Relaxed crystal structures

Ga2RuO5 (R-3m), relaxed in r2SCAN:
{"group": "R-3m", "cell": {"a": 2.992, "c": 35.256}, "sites": [["Ga", "6c", 0, 0, 0.1271], ["Ru", "3a", 0, 0, 0], ["O", "3b", 0, 0, 0.5], ["O", "6c", 0, 0, 0.2266], ["O", "6c", 0, 0, 0.362]]}

Ga2RuO5 (P2/m), relaxed in r2SCAN:
{"group": "P2/m", "cell": {"a": 11.297, "b": 3.091, "c": 10.335, "beta": 99.49}, "sites": [["Ru", "1a", 0, 0, 0], ["Ru", "1d", 0.5, 0, 0], ["Ru", "2n", 0.4161, 0.5, 0.6879], ["Ga", "2m", 0.3258, 0, 0.3876], ["Ga", "2n", 0.0846, 0.5, 0.3023], ["Ga", "2m", 0.1487, 0, 0.6075], ["Ga", "2n", 0.2631, 0.5, 0.0857], ["O", "2m", 0.1526, 0, 0.4261], ["O", "2n", 0.2566, 0.5, 0.2636], ["O", "2n", 0.3631, 0.5, 0.5003], ["O", "2m", 0.0443, 0, 0.1902], ["O", "2m", 0.476, 0, 0.3235], ["O", "2n", 0.0706, 0.5, 0.6394], ["O", "2m", 0.3029, 0, 0.6993], ["O", "2n", 0.1111, 0.5, 0.9913], ["O", "2m", 0.3334, 0, 0.0404], ["O", "2n", 0.462, 0.5, 0.8804]]}

Ga2RuO5 (C2/c), relaxed in r2SCAN:
{"group": "C2/c", "cell": {"a": 9.947, "b": 5.087, "c": 6.889, "beta": 109.83}, "sites": [["Ru", "4a", 0, 0, 0], ["Ga", "8f", 0.1373, 0.5057, 0.2278], ["O", "4e", 0, 0.2079, 0.25], ["O", "8f", 0.911, 0.6596, 0.0442], ["O", "8f", 0.815, 0.1563, 0.8514]]}

Ga2RuO5 (P-1), relaxed in r2SCAN:
{"group": "P-1", "cell": {"a": 7.684, "b": 8.263, "c": 6.08, "alpha": 90.76, "beta": 104.36, "gamma": 105.39}, "sites": [["Ru", "2i", 0.3201, 0.7056, 0.4436], ["Ru", "2i", 0.3079, 0.706, 0.9442], ["Ga", "2i", 0.1221, 0.3827, 0.6103], ["Ga", "2i", 0.1006, 0.9126, 0.156], ["Ga", "2i", 0.2853, 0.0582, 0.6995], ["Ga", "2i", 0.2881, 0.3324, 0.168], ["O", "2i", 0.099, 0.1391, 0.127], ["O", "2i", 0.1334, 0.685, 0.1485], ["O", "2i", 0.275, 0.4599, 0.9209], ["O", "2i", 0.2867, 0.9335, 0.9474], ["O", "2i", 0.0922, 0.1572, 0.6628], ["O", "2i", 0.1216, 0.6319, 0.6177], ["O", "2i", 0.2872, 0.4563, 0.4236], ["O", "2i", 0.2925, 0.9365, 0.447], ["O", "2i", 0.5099, 0.2687, 0.2437], ["O", "2i", 0.5053, 0.2408, 0.7559]]}

Ga2RuO5 (P-1), relaxed in r2SCAN:
{"group": "P-1", "cell": {"a": 7.695, "b": 8.362, "c": 5.93, "alpha": 89.35, "beta": 105.22, "gamma": 105.56}, "sites": [["Ga", "2i", 0.3203, 0.7064, 0.4452], ["Ru", "2i", 0.3011, 0.7042, 0.9419], ["Ga", "2i", 0.1222, 0.3869, 0.6066], ["Ru", "2i", 0.092, 0.9132, 0.1325], ["Ga", "2i", 0.2932, 0.0657, 0.6901], ["Ga", "2i", 0.3109, 0.3462, 0.1857], ["O", "2i", 0.1058, 0.1565, 0.1594], ["O", "2i", 0.1238, 0.6861, 0.1445], ["O", "2i", 0.2796, 0.4657, 0.9238], ["O", "2i", 0.2786, 0.9339, 0.9423], ["O", "2i", 0.1009, 0.1619, 0.6808], ["O", "2i", 0.1196, 0.633, 0.6137], ["O", "2i", 0.2928, 0.4628, 0.4304], ["O", "2i", 0.285, 0.9401, 0.4341], ["O", "2i", 0.512, 0.2575, 0.2461], ["O", "2i", 0.5087, 0.2421, 0.7501]]}

Ga2RuO5 (P2/m), relaxed in r2SCAN:
{"group": "P2/m", "cell": {"a": 35.385, "b": 3.098, "c": 6.133, "beta": 89.57}, "sites": [["Ru", "2m", 0.0486, 0, 0.248], ["Ru", "2n", 0.0419, 0.5, 0.7483], ["Ru", "2n", 0.1393, 0.5, 0.2442], ["Ru", "2m", 0.1311, 0, 0.7447], ["Ga", "2n", 0.3901, 0.5, 0.5108], ["Ga", "2m", 0.3724, 0, 0.9932], ["Ga", "2m", 0.4498, 0, 0.2357], ["Ga", "2n", 0.4679, 0.5, 0.7524], ["Ga", "2m", 0.2295, 0, 0.2541], ["Ga", "2n", 0.2156, 0.5, 0.7377], ["Ga", "2n", 0.2902, 0.5, 0.9881], ["Ga", "2m", 0.3076, 0, 0.4997], ["O", "2m", 0.4965, 0, 0.7463], ["O", "2m", 0.3946, 0, 0.2734], ["O", "2m", 0.3937, 0, 0.7142], ["O", "2n", 0.3363, 0.5, 0.4942], ["O", "2n", 0.3439, 0.5, 0.9983], ["O", "2n", 0.4454, 0.5, 0.4727], ["O", "2n", 0.4464, 0.5, 0.0316], ["O", "2n", 0.235, 0.5, 0.0241], ["O", "2n", 0.235, 0.5, 0.4556], ["O", "2m", 0.1751, 0, 0.2424], ["O", "2m", 0.1877, 0, 0.7436], ["O", "2m", 0.2859, 0, 0.2178], ["O", "2m", 0.2856, 0, 0.7783], ["O", "2n", 0.1347, 0.5, 0.5504], ["O", "2n", 0.1345, 0.5, 0.9386], ["O", "2m", 0.1033, 0, 0.246], ["O", "2m", 0.0775, 0, 0.7466], ["O", "2n", 0.0463, 0.5, 0.0541], ["O", "2n", 0.0462, 0.5, 0.442], ["O", "2m", 0.0068, 0, 0.7499]]}

Ga2RuO5 (P2/m), relaxed in r2SCAN:
{"group": "P2/m", "cell": {"a": 14.454, "b": 3.094, "c": 16.048, "beta": 105.43}, "sites": [["Ru", "1a", 0, 0, 0], ["Ru", "1g", 0.5, 0, 0.5], ["Ru", "2n", 0.3675, 0.5, 0.8885], ["Ru", "2m", 0.4089, 0, 0.0932], ["Ru", "2n", 0.4416, 0.5, 0.2966], ["Ga", "2m", 0.22, 0, 0.2999], ["Ga", "2n", 0.0356, 0.5, 0.2009], ["Ga", "2m", 0.0512, 0, 0.4], ["Ga", "2n", 0.2046, 0.5, 0.1028], ["Ga", "2m", 0.3347, 0, 0.6896], ["Ga", "2n", 0.1495, 0.5, 0.5926], ["Ga", "2m", 0.1622, 0, 0.7875], ["Ga", "2n", 0.2957, 0.5, 0.4898], ["O", "2m", 0.0742, 0, 0.2904], ["O", "2m", 0.1857, 0, 0.678], ["O", "2n", 0.1798, 0.5, 0.2116], ["O", "2n", 0.289, 0.5, 0.6038], ["O", "2n", 0.2254, 0.5, 0.3774], ["O", "2n", 0.3463, 0.5, 0.7649], ["O", "2m", 0.0163, 0, 0.1251], ["O", "2m", 0.1401, 0, 0.5076], ["O", "2m", 0.3519, 0, 0.2925], ["O", "2m", 0.4689, 0, 0.6944], ["O", "2n", 0.9808, 0.5, 0.4019], ["O", "2n", 0.0967, 0.5, 0.7938], ["O", "2n", 0.0912, 0.5, 0.0166], ["O", "2m", 0.2753, 0, 0.8746], ["O", "2m", 0.2665, 0, 0.0891], ["O", "2m", 0.3646, 0, 0.4955], ["O", "2n", 0.3876, 0.5, 0.0131], ["O", "2m", 0.4561, 0, 0.8992], ["O", "2n", 0.4213, 0.5, 0.172], ["O", "2n", 0.4757, 0.5, 0.4215]]}

Ga2RuO5 (C2/c), relaxed in r2SCAN:
{"group": "C2/c", "cell": {"a": 12.537, "b": 4.873, "c": 5.298, "beta": 100.33}, "sites": [["Ru", "4d", 0.25, 0.25, 0.5], ["Ga", "8f", 0.064, 0.2513, 0.0543], ["O", "4e", 0, 0.5574, 0.25], ["O", "8f", 0.0941, 0.0955, 0.413], ["O", "8f", 0.2019, 0.4247, 0.1605]]}

Ga2RuO5 (C2/c), relaxed in r2SCAN:
{"group": "C2/c", "cell": {"a": 61.898, "b": 4.85, "c": 5.305, "beta": 90.9}, "sites": [["Ru", "4c", 0.25, 0.25, 0], ["Ru", "8f", 0.17, 0.2521, 0.2964], ["Ru", "8f", 0.2099, 0.2495, 0.6475], ["Ga", "8f", 0.0129, 0.2519, 0.0314], ["Ga", "8f", 0.0727, 0.7529, 0.4807], ["Ga", "8f", 0.0469, 0.2487, 0.4176], ["Ga", "8f", 0.1324, 0.248, 0.9297], ["Ga", "8f", 0.1066, 0.7444, 0.8684], ["O", "4e", 0, 0.5546, 0.25], ["O", "8f", 0.0182, 0.0978, 0.3849], ["O", "8f", 0.0598, 0.0546, 0.6989], ["O", "8f", 0.0779, 0.5974, 0.834], ["O", "8f", 0.0415, 0.4018, 0.0642], ["O", "8f", 0.119, 0.5555, 0.1533], ["O", "8f", 0.1389, 0.0937, 0.2736], ["O", "8f", 0.1015, 0.9052, 0.5156], ["O", "8f", 0.1594, 0.4294, 0.9827], ["O", "8f", 0.1808, 0.0675, 0.6124], ["O", "8f", 0.1987, 0.4318, 0.3331], ["O", "8f", 0.2212, 0.0658, 0.96], ["O", "8f", 0.2386, 0.4334, 0.6865]]}

Ga2RuO5 (Cmcm), relaxed in r2SCAN:
{"group": "Cmcm", "cell": {"a": 3.619, "b": 9.894, "c": 10.236}, "sites": [["Ru", "4c", 0, 0.1765, 0.25], ["Ga", "8f", 0, 0.1369, 0.5559], ["O", "4c", 0, 0.7416, 0.25], ["O", "8f", 0, 0.0464, 0.1109], ["O", "8f", 0, 0.3041, 0.0805]]}

Ga2RuO5 (C2/m), relaxed in r2SCAN:
{"group": "C2/m", "cell": {"a": 12.146, "b": 3.092, "c": 10.381, "beta": 92.38}, "sites": [["Ru", "4i", 0.7311, 0, 0.3758], ["Ga", "4i", 0.3231, 0, 0.1014], ["Ga", "4i", 0.0604, 0, 0.1613], ["O", "4i", 0.1644, 0, 0.0317], ["O", "4i", 0.7995, 0, 0.2094], ["O", "4i", 0.4808, 0, 0.1408], ["O", "4i", 0.1367, 0, 0.3176], ["O", "4i", 0.3218, 0, 0.4474]]}

Ga2RuO5 (Pc), relaxed in r2SCAN:
{"group": "Pc", "cell": {"a": 24.646, "b": 4.869, "c": 5.313, "beta": 90.93}, "sites": [["Ga", "2a", 0, 0.2445, 0], ["Ga", "2a", 0.0638, 0.2527, 0.4495], ["Ga", "2a", 0.5514, 0.2478, 0.7821], ["Ga", "2a", 0.6154, 0.2548, 0.2309], ["Ga", "2a", 0.7006, 0.2473, 0.8554], ["Ga", "2a", 0.7649, 0.2492, 0.3027], ["Ga", "2a", 0.8505, 0.251, 0.9286], ["Ga", "2a", 0.9147, 0.2525, 0.3759], ["Ru", "2a", 0.1588, 0.2451, 0.1003], ["Ru", "2a", 0.2565, 0.2536, 0.8074], ["Ru", "2a", 0.3566, 0.2497, 0.4744], ["Ru", "2a", 0.4573, 0.2531, 0.1391], ["O", "2a", 0.031, 0.055, 0.7206], ["O", "2a", 0.0808, 0.4048, 0.1052], ["O", "2a", 0.132, 0.0728, 0.4092], ["O", "2a", 0.184, 0.4364, 0.7922], ["O", "2a", 0.2296, 0.0616, 0.1093], ["O", "2a", 0.2849, 0.4347, 0.5009], ["O", "2a", 0.3286, 0.0711, 0.7889], ["O", "2a", 0.3846, 0.4252, 0.1668], ["O", "2a", 0.4304, 0.0722, 0.4488], ["O", "2a", 0.4834, 0.428, 0.8259], ["O", "2a", 0.5355, 0.0944, 0.1249], ["O", "2a", 0.5848, 0.4444, 0.5113], ["O", "2a", 0.6287, 0.0948, 0.8799], ["O", "2a", 0.6878, 0.4023, 0.2076], ["O", "2a", 0.733, 0.0544, 0.5793], ["O", "2a", 0.7788, 0.402, 0.9509], ["O", "2a", 0.8371, 0.0986, 0.2811], ["O", "2a", 0.883, 0.4456, 0.6531], ["O", "2a", 0.9281, 0.0972, 0.0244], ["O", "2a", 0.9873, 0.405, 0.3521]]}
